Relaxed structures: Fm-3m ZrB12(100) on P63/mmc AuSn(0001)

3 cells of ZrB12(100) on 5 of AuSn(0001), with [001] along [1-100]; the film is strained by +1.6% and −2.2% in the plane and +0.2% along its normal. The learned potential PET-MAD placed the film on the substrate, for up to three pairs of terminations. DFT then relaxed up to 6 Å on each side of the interface, with the rest of the substrate held and the rest of the film rigid, and the same atoms of each slab alone.

The interface (25 Au, 108 B, 25 Sn and 9 Zr atoms), relaxed in r2SCAN+rVV10:
167
Lattice="0 7.5072 0 -10.8357 -3.7536 0 0 0 38.4" pbc="T T F"
Sn -8.675 -2.502 7.221
Sn -6.508 1.251 7.221
Sn -2.174 1.251 7.221
Sn -4.341 5.005 7.221
Sn -0.007 5.005 7.221
Au -8.675 0 8.407
Au -4.34 0 8.407
Au -0.006 0 8.407
Au -6.508 3.754 8.407
Au -2.173 3.754 8.407
Sn -6.504 -1.251 9.855
Sn -8.671 2.502 9.855
Sn -4.337 2.502 9.855
Sn -0.003 2.502 9.855
Sn -2.17 6.256 9.855
Au -8.671 -0.001 11.284
Au -4.337 -0.001 11.284
Au -0.003 -0.001 11.284
Au -6.504 3.753 11.284
Au -2.17 3.753 11.284
Sn -8.669 -2.502 12.693
Sn -6.501 1.251 12.693
Sn -2.167 1.251 12.693
Sn -4.334 5.005 12.693
Sn 0 5.005 12.693
Au -8.669 0 14.089
Au -4.334 0 14.089
Au 0 0 14.089
Au -6.501 3.754 14.089
Au -2.167 3.754 14.089
Sn -2.157 6.282 15.448
Sn -6.499 -1.35 15.536
Sn -10.833 -1.211 15.461
Sn -8.686 2.509 15.491
Sn -4.298 2.508 15.477
Au -8.576 -0.022 16.867
Au -4.402 -0.024 16.864
Au -0.148 0.226 16.952
Au -6.496 3.642 16.957
Au -1.988 3.989 16.957
Sn -2.416 1.537 18.048
Sn -10.57 1.529 18.061
Sn -8.675 -2.619 18.188
Sn -4.32 4.88 18.169
Sn -6.49 1.069 18.36
Au -1.295 -0.414 19.596
Au -8.793 -0.281 19.641
Au -4.218 -0.296 19.636
Au -0.867 3.323 19.601
Au -6.5 3.413 19.789
B -8.729 -1.624 21.42
B -8.784 1.012 21.433
B -4.214 1.005 21.43
B -0.58 2.17 21.442
B -4.271 5.881 21.419
B -1.587 5.932 21.434
B -1.617 0.883 21.46
B -7.617 2.251 21.482
B -5.384 2.251 21.48
B -0.546 4.641 21.457
B -7.507 4.679 21.464
B -5.489 4.68 21.462
Zr -10.101 3.405 21.743
Zr -2.896 3.396 21.741
Zr -6.502 -0.281 21.757
B -10.064 -1.661 22.545
B -2.935 5.845 22.543
B -10.075 0.987 22.589
B -2.924 0.981 22.593
B -8.835 -0.322 22.661
B -4.166 -0.327 22.66
B -1.701 -0.349 22.692
B -0.462 3.407 22.688
B -7.738 3.453 22.733
B -5.261 3.454 22.733
B -6.5 2.159 22.777
B -6.497 4.705 22.834
B -2.88 4.711 23.849
B -10.115 -2.795 23.852
B -7.745 -0.317 23.948
B -5.255 -0.316 23.948
B -6.498 0.952 23.945
B -10.12 2.149 23.869
B -2.884 2.147 23.87
B -8.889 3.437 23.934
B -4.109 3.434 23.933
B -1.633 3.428 23.918
B -0.53 7.181 23.919
B -6.502 -1.579 23.967
B -8.923 -2.784 25.164
B -7.753 -1.582 25.194
B -5.249 -1.579 25.191
Zr -10.091 -0.325 25.175
Zr -2.905 -0.314 25.174
B -7.737 0.951 25.189
B -5.259 0.956 25.189
B -0.476 0.963 25.157
B -8.914 2.159 25.164
B -4.091 2.158 25.166
B -1.678 2.153 25.164
Zr -6.5 3.435 25.221
B -4.072 4.718 25.162
B -1.683 4.72 25.156
B -0.489 5.905 25.166
B -10.111 -2.795 26.45
B -6.5 -1.592 26.447
B -7.723 -0.316 26.435
B -5.276 -0.316 26.432
B -6.499 0.959 26.45
B -10.112 2.161 26.447
B -2.888 2.161 26.447
B -8.887 3.438 26.432
B -4.111 3.437 26.435
B -1.664 3.438 26.432
B -2.887 4.713 26.45
B -0.499 7.191 26.435
B -10.11 -1.611 27.649
B -8.91 -0.317 27.65
B -4.085 -0.317 27.646
B -1.686 -0.317 27.65
B -10.11 0.978 27.648
B -2.886 0.978 27.648
B -6.498 2.143 27.649
B -7.697 3.437 27.646
B -5.298 3.437 27.65
B -0.473 3.437 27.646
B -6.498 4.731 27.648
B -2.886 5.896 27.649
Zr -6.497 -0.316 28.678
Zr -10.109 3.437 28.678
Zr -2.885 3.437 28.678
B -8.912 -1.601 28.924
B -8.914 0.969 28.926
B -4.083 0.966 28.926
B -1.69 0.969 28.926
B -7.698 2.155 28.924
B -5.301 2.153 28.924
B -0.474 2.155 28.924
B -7.695 4.72 28.926
B -5.302 4.722 28.926
B -0.471 4.72 28.926
B -4.086 5.909 28.924
B -1.689 5.906 28.924
B -8.684 -0.315 30.118
B -4.315 -0.315 30.125
B -1.461 -0.315 30.118
B -7.927 3.438 30.125
B -5.072 3.439 30.118
B -0.703 3.438 30.125
B -10.111 -1.262 30.339
B -10.11 0.634 30.341
B -2.886 0.634 30.341
B -6.499 2.492 30.339
B -6.498 4.387 30.341
B -2.887 6.245 30.339
B -7.321 -0.32 31.115
B -5.681 -0.317 31.119
B -9.293 3.436 31.119
B -3.709 3.433 31.115
B -2.069 3.436 31.119
B -0.097 7.187 31.115
B -10.112 -2.648 31.17
B -6.5 -1.737 31.182
B -6.5 1.105 31.17
B -10.111 2.017 31.182
B -2.888 2.017 31.182
B -2.888 4.859 31.17

The strained slab of Fm-3m ZrB12(100) alone (108 B and 9 Zr atoms), relaxed in r2SCAN+rVV10:
117
Lattice="0 7.5072 0 -10.8357 -3.7536 0 0 0 23.04" pbc="T T F"
B -1.653 0.567 6.609
B -1.662 6.321 6.614
B -7.486 2.425 6.697
B -5.516 2.408 6.703
B -7.486 4.478 6.702
B -5.511 4.495 6.708
B -8.652 -1.83 6.919
B -8.641 1.215 6.913
B -4.346 1.191 6.93
B -0.73 1.932 6.853
B -0.72 4.97 6.866
B -4.344 5.715 6.926
Zr -2.942 3.457 7.017
Zr -6.533 -0.311 7.065
Zr -10.127 3.445 7.059
B -0.588 3.448 7.68
B -10.114 -1.667 7.785
B -8.835 -0.306 7.757
B -4.235 -0.303 7.814
B -2.918 1.048 7.827
B -10.105 1.055 7.783
B -2.927 5.859 7.841
B -1.826 -0.303 8.105
B -6.511 2.149 8.091
B -7.725 3.448 8.093
B -5.291 3.45 8.091
B -6.504 4.747 8.094
B -10.149 -2.764 9.145
B -10.151 2.151 9.145
B -2.864 2.172 9.13
B -1.612 3.449 9.115
B -2.862 4.725 9.136
B -6.519 -1.549 9.224
B -7.788 -0.307 9.177
B -5.258 -0.305 9.197
B -6.518 0.936 9.222
B -8.923 3.448 9.224
B -4.094 3.447 9.22
B -0.562 7.2 9.236
B -8.932 -2.764 10.442
B -7.778 -1.552 10.445
B -5.249 -1.556 10.443
B -7.773 0.936 10.445
B -5.247 0.947 10.443
B -8.935 2.151 10.438
B -4.076 2.15 10.432
B -1.653 2.203 10.416
Zr -6.502 3.459 10.41
B -4.076 4.738 10.433
B -1.648 4.692 10.421
B -0.488 0.99 10.452
B -0.492 5.901 10.455
Zr -10.116 -0.306 10.59
Zr -2.895 -0.319 10.58
B -10.113 -2.786 11.721
B -6.502 -1.584 11.718
B -7.725 -0.308 11.706
B -5.278 -0.307 11.703
B -6.501 0.968 11.721
B -10.114 2.17 11.718
B -2.89 2.17 11.718
B -8.89 3.446 11.703
B -4.113 3.446 11.706
B -1.666 3.446 11.703
B -2.889 4.721 11.721
B -0.501 7.199 11.706
B -10.113 -1.602 12.92
B -8.912 -0.309 12.921
B -4.088 -0.308 12.917
B -1.689 -0.309 12.921
B -10.112 0.986 12.919
B -2.888 0.986 12.919
B -6.501 2.151 12.92
B -7.7 3.446 12.917
B -5.301 3.445 12.921
B -0.476 3.446 12.917
B -6.5 4.74 12.919
B -2.889 5.905 12.92
Zr -6.5 -0.308 13.949
Zr -10.112 3.446 13.949
Zr -2.888 3.446 13.949
B -8.915 -1.592 14.195
B -8.917 0.977 14.197
B -4.086 0.975 14.197
B -1.693 0.977 14.197
B -7.7 2.164 14.195
B -5.303 2.161 14.195
B -0.476 2.164 14.195
B -7.698 4.729 14.197
B -5.305 4.731 14.197
B -0.474 4.728 14.197
B -4.088 5.918 14.195
B -1.691 5.915 14.195
B -8.687 -0.307 15.389
B -4.317 -0.307 15.396
B -1.463 -0.306 15.389
B -7.929 3.447 15.396
B -5.075 3.447 15.389
B -0.706 3.447 15.396
B -10.113 -1.253 15.61
B -10.112 0.642 15.612
B -2.889 0.642 15.612
B -6.501 2.5 15.61
B -6.5 4.396 15.612
B -2.889 6.254 15.61
B -10.114 -2.64 16.441
B -7.323 -0.312 16.386
B -5.683 -0.309 16.39
B -6.503 1.114 16.441
B -9.295 3.445 16.39
B -3.711 3.442 16.386
B -2.071 3.445 16.39
B -2.891 4.868 16.441
B -0.099 7.195 16.386
B -6.502 -1.728 16.453
B -10.114 2.025 16.453
B -2.89 2.025 16.453

The interface (25 Au, 108 B, 25 Sn and 9 Zr atoms), relaxed in r2SCAN+rVV10:
167
Lattice="0 7.5072 0 -10.8357 -3.7536 0 0 0 38.4" pbc="T T F"
Sn -8.675 -2.502 7.35
Sn -6.508 1.251 7.35
Sn -2.174 1.251 7.35
Sn -4.341 5.005 7.35
Sn -0.007 5.005 7.35
Au -8.675 0 8.536
Au -4.34 0 8.536
Au -0.006 0 8.536
Au -6.508 3.754 8.536
Au -2.173 3.754 8.536
Sn -6.504 -1.251 9.984
Sn -8.671 2.502 9.984
Sn -4.337 2.502 9.984
Sn -0.003 2.502 9.984
Sn -2.17 6.256 9.984
Au -8.671 -0.001 11.414
Au -4.337 -0.001 11.414
Au -0.003 -0.001 11.414
Au -6.504 3.753 11.414
Au -2.17 3.753 11.414
Sn -8.669 -2.502 12.822
Sn -6.501 1.251 12.822
Sn -2.167 1.251 12.822
Sn -4.334 5.005 12.822
Sn 0 5.005 12.822
Au -8.669 0 14.219
Au -4.334 0 14.219
Au 0 0 14.219
Au -6.501 3.754 14.219
Au -2.167 3.754 14.219
Sn -4.273 2.64 15.529
Sn -6.523 -1.188 15.564
Sn -0.075 2.435 15.567
Sn -8.741 2.455 15.572
Sn -2.059 6.226 15.643
Au -4.284 0.218 16.924
Au -6.443 3.963 17.018
Au -8.813 -0.149 17.229
Au -2.065 3.9 17.363
Au -10.724 2.101 17.525
Sn -9.1 -2.874 17.913
Sn -1.858 1.154 17.919
Sn -6.52 1.395 17.988
Sn -4.358 5.266 18.259
Sn -0.117 3.941 19.54
Au -3.763 0.041 19.711
Au -3.621 3.123 19.702
Au -7.32 3.595 19.717
Au -7.423 -0.271 19.788
Au -0.168 0.073 19.779
B -9.248 -0.494 21.028
B -1.997 -0.421 21.033
B -5.621 0.291 20.996
B -5.518 3.288 21.017
B -9.128 4.045 20.993
B -2.026 4.108 21.049
B -10.052 -1.989 21.235
B -8.309 -1.943 21.208
B -6.441 1.836 21.205
B -4.699 1.767 21.224
B -2.832 5.599 21.244
B -1.122 5.597 21.201
B -5.576 -0.981 22.105
B -9.2 0.825 22.101
B -1.965 0.843 22.141
B -9.18 2.764 22.094
B -1.96 2.783 22.116
B -5.559 4.597 22.084
B -10.618 1.806 22.337
B -7.758 1.792 22.339
B -4.151 5.567 22.341
B -7.001 -1.956 22.363
B -3.395 1.796 22.396
B -0.538 1.81 22.356
B -6.758 -0.656 23.507
B -4.381 -0.659 23.509
B -10.409 0.526 23.508
B -7.974 0.516 23.503
B -3.171 0.503 23.528
B -0.754 0.522 23.514
B -10.386 3.094 23.501
B -7.986 3.09 23.497
B -3.155 3.112 23.516
B -0.761 3.1 23.517
B -6.768 4.252 23.495
B -4.369 4.284 23.507
Zr -9.19 -1.936 23.722
Zr -5.574 1.819 23.726
Zr -1.952 5.577 23.734
B -6.78 -1.957 24.757
B -5.572 -0.655 24.778
B -9.184 0.499 24.751
B -1.962 0.508 24.77
B -10.383 1.81 24.774
B -7.985 1.806 24.77
B -3.171 1.806 24.764
B -0.754 1.808 24.771
B -9.182 3.106 24.764
B -1.961 3.098 24.78
B -5.574 4.255 24.76
B -4.375 5.565 24.779
B -10.403 -1.951 25.977
B -7.965 -1.948 25.979
B -9.183 -0.671 25.964
B -1.959 -0.671 25.964
B -5.573 0.525 25.967
B -6.791 1.803 25.977
B -4.353 1.805 25.979
B -5.571 3.082 25.964
B -9.185 4.278 25.967
B -1.961 4.278 25.967
B -3.179 5.556 25.977
B -0.742 5.559 25.979
B -10.453 -3.203 27.215
B -10.387 -0.685 27.242
B -7.981 -0.682 27.242
B -3.163 -0.685 27.242
B -6.841 0.55 27.215
B -4.303 0.55 27.213
B -6.775 3.069 27.242
B -4.369 3.071 27.242
B -7.915 4.304 27.213
B -3.229 4.304 27.215
B -0.691 4.304 27.213
B -0.757 6.825 27.242
Zr -9.181 1.811 27.268
Zr -1.957 1.811 27.268
Zr -5.569 5.564 27.268
B -5.571 0.511 28.41
B -9.183 4.265 28.41
B -1.959 4.265 28.41
B -10.435 -1.975 28.494
B -7.933 -1.974 28.493
B -9.184 -0.712 28.542
B -6.823 1.779 28.494
B -4.321 1.779 28.493
B -5.572 3.042 28.542
B -3.211 5.532 28.494
B -0.709 5.533 28.493
B -1.96 6.795 28.542
B -5.571 -0.717 29.563
B -9.183 3.037 29.563
B -1.959 3.037 29.563
B -6.805 -1.973 29.797
B -10.417 1.781 29.797
B -7.949 1.782 29.799
B -3.193 1.781 29.797
B -0.725 1.782 29.799
B -4.337 5.535 29.799
B -9.183 0.371 29.875
B -1.96 0.371 29.875
B -5.572 4.125 29.875
Zr -9.182 -2.006 30.609
Zr -5.57 1.748 30.609
Zr -1.958 5.502 30.609
B -10.653 0.366 30.767
B -7.717 0.369 30.77
B -3.43 0.366 30.767
B -0.494 0.369 30.77
B -7.042 4.119 30.767
B -4.106 4.123 30.77
B -6.452 -0.657 31.043
B -4.696 -0.658 31.046
B -10.064 3.096 31.043
B -8.307 3.095 31.046
B -2.84 3.096 31.043
B -1.084 3.095 31.046

The strained slab of Fm-3m ZrB12(100) alone (108 B and 9 Zr atoms), relaxed in r2SCAN+rVV10:
117
Lattice="0 7.5072 0 -10.8357 -3.7536 0 0 0 23.04" pbc="T T F"
B -10.015 -1.936 6.644
B -8.366 -1.935 6.649
B -6.403 1.817 6.644
B -4.754 1.818 6.649
B -2.791 5.571 6.644
B -1.142 5.572 6.649
B -9.193 -0.535 6.675
B -1.97 -0.535 6.675
B -5.578 0.419 6.659
B -5.581 3.218 6.675
B -9.19 4.173 6.659
B -1.966 4.173 6.659
B -5.577 -0.98 7.468
B -9.19 0.866 7.479
B -1.966 0.866 7.479
B -9.189 2.773 7.468
B -1.965 2.773 7.468
B -5.578 4.62 7.479
B -7 -1.929 7.665
B -10.612 1.825 7.665
B -7.767 1.821 7.662
B -3.389 1.825 7.665
B -0.543 1.822 7.662
B -4.155 5.575 7.662
B -6.775 -0.652 8.874
B -4.374 -0.653 8.871
B -10.412 0.552 8.873
B -7.971 0.553 8.875
B -3.188 0.552 8.873
B -0.747 0.553 8.875
B -10.387 3.102 8.874
B -7.986 3.1 8.871
B -3.163 3.102 8.874
B -0.762 3.1 8.871
B -6.8 4.305 8.873
B -4.359 4.307 8.875
Zr -9.19 -1.92 9.18
Zr -5.578 1.833 9.18
Zr -1.966 5.587 9.18
B -5.576 -0.627 10.142
B -9.19 0.514 10.126
B -1.966 0.514 10.126
B -9.188 3.126 10.142
B -1.964 3.126 10.142
B -5.578 4.268 10.126
B -6.769 -1.931 10.168
B -10.381 1.823 10.168
B -7.999 1.828 10.17
B -3.157 1.823 10.168
B -0.775 1.828 10.17
B -4.387 5.581 10.17
B -9.188 -0.652 11.345
B -1.964 -0.652 11.345
B -5.578 0.544 11.348
B -5.576 3.101 11.345
B -9.19 4.297 11.348
B -1.966 4.297 11.348
B -10.408 -1.932 11.358
B -7.97 -1.929 11.361
B -6.796 1.822 11.358
B -4.358 1.824 11.361
B -3.184 5.575 11.358
B -0.747 5.578 11.361
B -10.458 -3.184 12.596
Zr -5.574 -1.924 12.649
B -10.392 -0.665 12.623
B -7.986 -0.663 12.624
B -3.168 -0.665 12.623
B -6.846 0.569 12.596
B -4.308 0.57 12.594
Zr -9.186 1.83 12.649
Zr -1.962 1.83 12.649
B -6.78 3.088 12.623
B -4.374 3.09 12.624
B -7.92 4.323 12.594
B -3.234 4.323 12.596
B -0.696 4.323 12.594
B -0.762 6.844 12.624
B -5.576 0.53 13.791
B -9.188 4.284 13.791
B -1.964 4.284 13.791
B -10.44 -1.956 13.875
B -7.938 -1.955 13.874
B -9.189 -0.693 13.923
B -6.828 1.798 13.875
B -4.326 1.798 13.874
B -5.577 3.061 13.923
B -3.216 5.552 13.875
B -0.714 5.552 13.874
B -1.966 6.814 13.923
B -5.576 -0.697 14.944
B -9.188 3.056 14.944
B -1.964 3.056 14.944
B -6.81 -1.954 15.178
B -10.422 1.8 15.178
B -7.954 1.801 15.181
B -3.198 1.8 15.178
B -0.73 1.801 15.181
B -4.342 5.555 15.181
B -9.188 0.39 15.256
B -1.965 0.39 15.256
B -5.577 4.144 15.256
Zr -9.187 -1.986 15.99
Zr -5.575 1.767 15.99
Zr -1.963 5.521 15.99
B -10.659 0.385 16.149
B -3.435 0.385 16.149
B -7.047 4.138 16.149
B -7.722 0.389 16.151
B -0.499 0.389 16.151
B -4.111 4.142 16.151
B -6.457 -0.638 16.424
B -4.701 -0.639 16.427
B -10.069 3.115 16.424
B -8.312 3.115 16.427
B -2.845 3.115 16.424
B -1.089 3.115 16.427

The interface (25 Au, 108 B, 25 Sn and 9 Zr atoms), relaxed in r2SCAN+rVV10:
167
Lattice="0 7.5072 0 -10.8357 -3.7536 0 0 0 38.4" pbc="T T F"
Au -8.675 -0.011 7.13
Au -4.34 -0.011 7.13
Au -6.508 3.743 7.13
Au -2.173 3.743 7.13
Au -0.006 7.496 7.13
Sn -8.673 -2.51 8.302
Sn -6.506 1.244 8.302
Sn -2.172 1.244 8.302
Sn -4.339 4.998 8.302
Sn -0.005 4.998 8.302
Au -10.833 -3.75 9.94
Au -8.666 0.003 9.94
Au -4.332 0.003 9.94
Au -6.499 3.757 9.94
Au -2.164 3.757 9.94
Sn -10.834 -1.25 11.298
Sn -6.499 -1.25 11.298
Sn -8.666 2.504 11.298
Sn -4.332 2.504 11.298
Sn -2.165 6.258 11.298
Au -8.669 0 12.738
Au -4.334 0 12.738
Au 0 0 12.738
Au -6.501 3.754 12.738
Au -2.167 3.754 12.738
Sn -8.669 -2.502 14.135
Sn -6.501 1.251 14.135
Sn -2.167 1.251 14.135
Sn -4.334 5.005 14.135
Sn 0 5.005 14.135
Au -8.694 -0.069 15.529
Au -4.334 -0.029 15.538
Au -0.045 7.435 15.536
Au -6.473 3.731 15.552
Au -2.257 3.73 15.559
Sn -8.701 2.438 16.797
Sn -0.07 2.452 16.799
Sn -6.556 -1.356 16.97
Sn -4.371 2.414 16.992
Sn -2.198 6.155 16.98
Au -4.39 -0.144 18.354
Au -8.58 0.061 18.357
Au -0.155 0.065 18.361
Au -6.665 3.537 18.407
Au -2.116 3.541 18.431
Sn -4.402 4.837 19.319
Sn -8.825 -2.496 19.369
Sn -10.758 1.245 19.357
Sn -6.304 1.137 19.817
Sn -2.45 1.12 19.805
B -7.918 0.317 21.271
B -0.829 0.317 21.266
B -7.869 -2.563 21.426
B -4.364 1.147 21.419
B -4.369 4.05 21.377
B -0.863 4.938 21.419
B -8.799 -1.109 21.509
B -10.779 2.64 21.511
B -5.222 2.579 21.536
B -3.513 2.581 21.547
B -7.081 -1.136 21.553
B -1.652 6.367 21.555
B -7.998 1.648 22.319
B -0.74 1.65 22.314
B -0.77 3.567 22.349
B -4.368 -0.209 22.386
B -7.97 3.575 22.356
B -4.365 5.338 22.432
B -5.776 -1.166 22.625
B -10.163 -1.136 22.565
B -9.411 2.618 22.555
B -6.56 2.614 22.622
B -2.18 2.608 22.636
B -2.96 6.341 22.624
B -9.197 1.32 23.746
B -10.388 -2.436 23.751
B -10.402 0.136 23.755
B -5.556 0.134 23.788
B -3.176 0.134 23.787
B -6.786 1.296 23.763
B -1.943 1.287 23.763
B -9.183 3.881 23.758
B -6.785 3.879 23.793
B -1.936 3.884 23.795
B -5.6 5.066 23.796
B -3.136 5.069 23.798
Zr -7.97 -1.179 24.007
Zr -4.378 2.584 24.006
Zr -0.758 6.332 24.015
B -10.386 -1.161 25.034
B -7.992 1.276 25.014
B -0.748 1.281 25.021
B -9.183 2.588 25.04
B -6.789 2.585 25.044
B -1.951 2.582 25.039
B -7.992 3.885 25.04
B -0.744 3.882 25.045
B -4.367 5.038 25.021
B -5.567 -1.158 25.053
B -4.365 0.137 25.055
B -3.17 6.352 25.056
B -7.981 -2.443 26.238
B -9.199 -1.165 26.248
B -7.979 0.114 26.235
B -0.755 0.115 26.235
B -4.369 1.311 26.238
B -5.587 2.589 26.248
B -4.367 3.868 26.235
B -0.757 5.064 26.238
B -1.975 6.342 26.248
B -6.761 -1.162 26.25
B -10.373 2.591 26.25
B -3.149 2.591 26.25
B -9.249 -2.417 27.486
Zr -4.365 -1.157 27.539
B -9.183 0.101 27.513
B -6.777 0.104 27.514
B -1.959 0.102 27.513
B -10.323 1.336 27.484
B -5.637 1.336 27.486
B -3.099 1.336 27.484
Zr -7.977 2.597 27.539
Zr -0.753 2.597 27.539
B -10.389 3.857 27.514
B -5.571 3.855 27.513
B -3.165 3.857 27.514
B -6.711 5.09 27.484
B -2.025 5.09 27.486
B -7.979 -2.456 28.681
B -4.367 1.297 28.681
B -0.755 5.051 28.681
B -9.231 -1.189 28.765
B -6.729 -1.188 28.764
B -7.98 0.074 28.813
B -0.756 0.074 28.813
B -10.341 2.565 28.764
B -5.619 2.565 28.765
B -3.117 2.565 28.764
B -4.368 3.828 28.813
B -2.007 6.318 28.765
B -4.367 0.069 29.834
B -7.979 3.823 29.834
B -0.755 3.823 29.834
B -10.357 -1.186 30.071
B -5.601 -1.187 30.068
B -7.979 1.157 30.146
B -0.755 1.157 30.146
B -9.213 2.567 30.068
B -6.745 2.568 30.071
B -1.989 2.567 30.068
B -4.367 4.911 30.146
B -3.133 6.322 30.071
Zr -7.978 -1.22 30.88
Zr -4.366 2.534 30.88
Zr -0.754 6.288 30.88
B -10.125 -2.598 31.041
B -9.449 1.152 31.039
B -6.513 1.155 31.041
B -2.226 1.152 31.039
B -5.838 4.905 31.039
B -2.901 4.909 31.041
B -10.715 0.128 31.317
B -5.248 0.129 31.314
B -3.491 0.128 31.317
B -8.86 3.882 31.314
B -7.103 3.881 31.317
B -1.636 3.882 31.314
